Relaxed crystal structures

LuMnFe2 (R3m), relaxed in r2SCAN:
{"group": "R3m", "cell": {"a": 5.103, "c": 24.717}, "sites": [["Lu", "3a", 0, 0, 0], ["Lu", "3a", 0, 0, 0.1388], ["Lu", "3a", 0, 0, 0.2822], ["Mn", "3a", 0, 0, 0.4771], ["Mn", "3a", 0, 0, 0.6416], ["Mn", "3a", 0, 0, 0.8097], ["Fe", "9b", 0.1626, 0.8374, 0.3944], ["Fe", "9b", 0.1678, 0.8322, 0.5606]]}
